Relaxed structures: C2/m MnPS3(001) on P63mc PbI2(0001) [4H polytype]

4 cells of MnPS3(001) on 7 of PbI2(0001), with [100] along [5-4-10]; the film is strained by +0.3% and +0.3% in the plane and −0.3% along its normal. The learned potential PET-MAD placed the film on the substrate, for up to three pairs of terminations. DFT then relaxed up to 6 Å on each side of the interface, with the rest of the substrate held and the rest of the film rigid, and the same atoms of each slab alone.

The interface (56 I, 24 Mn, 24 P, 28 Pb and 72 S atoms), relaxed in r2SCAN+rVV10:
204
Lattice="-2.2849 11.8724 0 -9.1394 -7.915 0 0 0 60.48" pbc="T T F"
I -9.142 -5.281 7.853
I -6.857 -1.323 7.853
I -2.287 -1.323 7.853
I -9.142 2.634 7.853
I -4.572 2.634 7.853
I -6.857 6.591 7.853
I -2.287 6.591 7.853
Pb -9.14 -2.643 9.738
Pb -4.57 -2.643 9.738
Pb -6.855 1.314 9.738
Pb -2.286 1.314 9.738
Pb -9.14 5.272 9.738
Pb -4.57 5.272 9.738
Pb -2.286 9.229 9.738
I -6.858 -3.962 11.616
I -9.143 -0.005 11.616
I -4.574 -0.005 11.616
I -0.004 -0.005 11.616
I -6.858 3.953 11.616
I -2.289 3.953 11.616
I -4.574 7.91 11.616
I -9.139 -2.638 14.944
I -4.57 -2.638 14.944
I -6.855 1.319 14.944
I -2.285 1.319 14.944
I -9.139 5.277 14.944
I -4.57 5.277 14.944
I -2.285 9.234 14.944
Pb -9.139 -5.277 16.826
Pb -6.855 -1.319 16.826
Pb -2.285 -1.319 16.826
Pb -9.139 2.638 16.826
Pb -4.57 2.638 16.826
Pb -6.855 6.596 16.826
Pb -2.285 6.596 16.826
I -6.855 -3.958 18.707
I -9.139 0 18.707
I -4.57 0 18.707
I 0 0 18.707
I -6.855 3.958 18.707
I -2.285 3.958 18.707
I -4.57 7.915 18.707
I -9.139 -5.277 22.005
I -6.855 -1.319 22.005
I -2.285 -1.319 22.005
I -9.139 2.638 22.005
I -4.57 2.638 22.005
I -6.855 6.596 22.005
I -2.285 6.596 22.005
Pb -9.139 -2.638 23.887
Pb -4.57 -2.638 23.887
Pb -6.855 1.319 23.887
Pb -2.285 1.319 23.887
Pb -9.139 5.277 23.887
Pb -4.57 5.277 23.887
Pb -2.285 9.234 23.887
I -6.855 -3.958 25.768
I -9.139 0 25.768
I -4.57 0 25.768
I 0 0 25.768
I -6.855 3.958 25.768
I -2.285 3.958 25.768
I -4.57 7.915 25.768
I -9.142 -2.618 29.104
I -4.581 -2.61 29.091
I -6.884 1.323 29.09
I -2.297 1.346 29.094
I -9.145 5.299 29.078
I -4.565 5.295 29.092
I -2.311 9.272 29.085
Pb -9.141 -5.264 30.967
Pb -6.857 -1.299 30.991
Pb -2.305 -1.291 30.98
Pb -9.163 2.664 30.97
Pb -4.599 2.651 30.954
Pb -6.866 6.621 30.953
Pb -2.285 6.641 30.96
I -6.89 3.993 32.833
I -2.306 3.975 32.796
I -4.584 7.953 32.834
I -6.843 -3.961 32.85
I -9.128 0.035 32.862
I -4.589 0.027 32.87
I -0.019 0.014 32.862
S -4.639 -2.401 36.433
S -6.862 0.181 36.433
S -9.113 2.891 36.431
S -8.001 6.11 36.435
S -3.438 10.063 36.442
S -9.204 -6.343 36.455
S -7.987 -3.035 36.45
S -10.352 -0.428 36.452
S -3.395 0.921 36.453
S -5.766 3.53 36.462
S -2.293 4.143 36.485
S -4.546 6.838 36.47
P -6.493 -1.75 36.953
P -1.919 2.209 36.98
P -7.63 4.18 36.956
P -3.064 8.136 36.971
Mn -7.636 -5.051 38.059
Mn -9.914 -2.416 38.077
Mn -3.066 -1.103 38.059
Mn -8.778 0.88 38.053
Mn -5.343 1.538 38.064
Mn -11.054 3.519 38.056
Mn -4.208 4.833 38.084
Mn -6.487 7.477 38.058
P -6.493 -1.751 39.15
P -1.919 2.206 39.175
P -7.634 4.187 39.153
P -3.064 8.148 39.167
S -9.569 -4.427 39.695
S -6.118 -3.684 39.66
S -8.348 -1.112 39.677
S -5.004 -0.471 39.672
S -1.546 0.269 39.667
S -10.71 1.512 39.678
S -7.266 2.253 39.664
S -3.781 2.838 39.694
S -9.491 4.826 39.67
S -6.147 5.467 39.681
S -2.691 6.215 39.677
S -4.924 8.78 39.684
S -7.598 -4.997 42.931
S -9.969 -2.375 42.931
S -6.484 -1.782 42.939
S -3.028 -1.04 42.931
S -8.74 0.939 42.931
S -5.399 1.582 42.931
S -1.914 2.176 42.939
S -11.111 3.561 42.931
S -7.627 4.154 42.939
S -4.17 4.897 42.931
S -6.542 7.518 42.931
S -3.057 8.112 42.939
P -6.112 -3.713 43.449
P -1.543 0.244 43.449
P -7.255 2.223 43.449
P -2.685 6.18 43.449
Mn -9.536 -4.369 44.542
Mn -8.402 -1.073 44.542
Mn -4.966 -0.412 44.542
Mn -10.678 1.567 44.542
Mn -3.832 2.884 44.542
Mn -9.544 4.863 44.542
Mn -6.109 5.524 44.542
Mn -4.975 8.82 44.542
P -6.113 -3.708 45.636
P -1.544 0.25 45.636
P -7.256 2.228 45.636
P -2.686 6.186 45.636
S -6.884 0.297 46.146
S -2.314 4.254 46.146
S -8.027 6.233 46.146
S -3.457 10.19 46.146
S -9.198 -6.382 46.154
S -7.969 -3.067 46.154
S -4.628 -2.424 46.154
S -10.34 -0.446 46.154
S -3.399 0.89 46.154
S -9.111 2.869 46.154
S -5.771 3.512 46.154
S -4.542 6.826 46.154
S -9.592 -4.333 49.406
S -6.107 -3.739 49.414
S -8.363 -1.018 49.406
S -5.022 -0.375 49.406
S -1.538 0.218 49.414
S -10.735 1.603 49.406
S -7.25 2.197 49.414
S -3.794 2.939 49.406
S -9.506 4.918 49.406
S -6.165 5.561 49.406
S -2.68 6.154 49.414
S -4.936 8.875 49.406
P -6.878 0.265 49.924
P -2.308 4.223 49.924
P -8.021 6.202 49.924
P -3.451 10.159 49.924
Mn -9.159 -6.327 51.018
Mn -8.025 -3.031 51.018
Mn -4.589 -2.369 51.018
Mn -10.302 -0.391 51.018
Mn -3.456 0.927 51.018
Mn -9.168 2.905 51.018
Mn -5.732 3.567 51.018
Mn -4.598 6.863 51.018
P -6.879 0.271 52.111
P -2.309 4.228 52.111
P -8.021 6.207 52.111
P -3.452 10.164 52.111
S -7.592 -5.025 52.629
S -9.963 -2.403 52.629
S -6.507 -1.661 52.621
S -3.023 -1.067 52.629
S -8.735 0.911 52.629
S -5.394 1.554 52.629
S -1.938 2.297 52.621
S -11.106 3.533 52.629
S -7.65 4.276 52.621
S -4.165 4.869 52.629
S -6.536 7.491 52.629
S -3.08 8.233 52.621

The strained slab of C2/m MnPS3(001) alone (24 Mn, 24 P and 72 S atoms), relaxed in r2SCAN+rVV10:
120
Lattice="-2.2849 11.8724 0 -9.1394 -7.915 0 0 0 30.24" pbc="T T F"
S -9.204 -6.356 7.03
S -7.973 -3.042 7.029
S -4.635 -2.399 7.03
S -10.346 -0.42 7.029
S -6.859 0.172 7.032
S -3.403 0.916 7.029
S -9.115 2.895 7.029
S -5.776 3.538 7.029
S -2.29 4.13 7.032
S -8.002 6.109 7.032
S -4.545 6.852 7.029
S -3.433 10.067 7.032
P -6.489 -1.757 7.548
P -1.919 2.202 7.548
P -7.631 4.18 7.548
P -3.062 8.138 7.548
Mn -7.635 -5.056 8.643
Mn -9.912 -2.416 8.644
Mn -3.065 -1.098 8.644
Mn -8.777 0.88 8.644
Mn -5.342 1.542 8.643
Mn -11.054 3.52 8.644
Mn -4.207 4.838 8.643
Mn -6.484 7.478 8.643
P -6.489 -1.752 9.745
P -1.92 2.204 9.745
P -7.632 4.182 9.745
P -3.062 8.139 9.745
S -9.572 -4.427 10.26
S -6.117 -3.686 10.25
S -8.347 -1.112 10.261
S -5.002 -0.469 10.26
S -1.547 0.271 10.251
S -10.715 1.509 10.26
S -7.259 2.249 10.251
S -3.777 2.845 10.26
S -9.489 4.823 10.26
S -6.145 5.467 10.26
S -2.689 6.206 10.251
S -4.919 8.781 10.26
S -7.597 -5 13.508
S -9.968 -2.378 13.508
S -6.483 -1.785 13.516
S -3.027 -1.042 13.508
S -8.739 0.937 13.508
S -5.398 1.579 13.508
S -1.914 2.173 13.516
S -11.11 3.558 13.508
S -7.626 4.152 13.516
S -4.17 4.894 13.508
S -6.541 7.516 13.508
S -3.056 8.109 13.516
P -6.112 -3.716 14.026
P -1.542 0.241 14.026
P -7.254 2.22 14.026
P -2.684 6.178 14.026
Mn -9.535 -4.372 15.12
Mn -8.401 -1.076 15.12
Mn -4.965 -0.415 15.12
Mn -10.677 1.564 15.12
Mn -3.832 2.882 15.12
Mn -9.544 4.86 15.12
Mn -6.108 5.522 15.12
Mn -4.974 8.818 15.12
P -6.113 -3.711 16.214
P -1.543 0.247 16.214
P -7.255 2.225 16.214
P -2.685 6.183 16.214
S -9.197 -6.385 16.732
S -7.968 -3.07 16.732
S -4.627 -2.427 16.732
S -10.339 -0.448 16.732
S -6.883 0.294 16.724
S -3.399 0.887 16.732
S -9.111 2.866 16.732
S -5.77 3.509 16.732
S -2.314 4.252 16.724
S -8.026 6.23 16.724
S -4.541 6.824 16.732
S -3.456 10.188 16.724
S -9.591 -4.335 19.984
S -6.107 -3.742 19.991
S -8.363 -1.021 19.984
S -5.022 -0.378 19.984
S -1.537 0.215 19.991
S -10.734 1.601 19.984
S -7.249 2.194 19.991
S -3.793 2.936 19.984
S -9.505 4.915 19.984
S -6.164 5.558 19.984
S -2.679 6.152 19.991
S -4.935 8.873 19.984
P -6.877 0.263 20.502
P -2.308 4.22 20.502
P -8.02 6.199 20.502
P -3.45 10.156 20.502
Mn -9.158 -6.33 21.595
Mn -8.025 -3.033 21.595
Mn -4.589 -2.372 21.595
Mn -10.301 -0.393 21.595
Mn -3.455 0.924 21.595
Mn -9.167 2.903 21.595
Mn -5.731 3.564 21.595
Mn -4.597 6.86 21.595
P -6.878 0.268 22.689
P -2.309 4.226 22.689
P -8.021 6.204 22.689
P -3.451 10.162 22.689
S -7.591 -5.027 23.207
S -9.963 -2.406 23.207
S -6.507 -1.663 23.199
S -3.022 -1.07 23.207
S -8.734 0.909 23.207
S -5.393 1.552 23.207
S -1.937 2.294 23.199
S -11.105 3.53 23.207
S -7.649 4.273 23.199
S -4.164 4.866 23.207
S -6.535 7.488 23.207
S -3.079 8.23 23.199
